Relaxed structures from a DFT study of PtP2 (Pa-3)

They can include metastable forms and reference structures, such as a clean host or a free molecule. Learned potentials proposed many of the starting structures, and made any amorphous part.

A crystal (PtP2), relaxed in rev-vdW-DF2:
{"group": "Pa-3", "cell": {"a": 5.745}, "sites": [["P", "8c", 0.1104, 0.6104, 0.8896], ["Pt", "4a", 0, 0, 0]]}
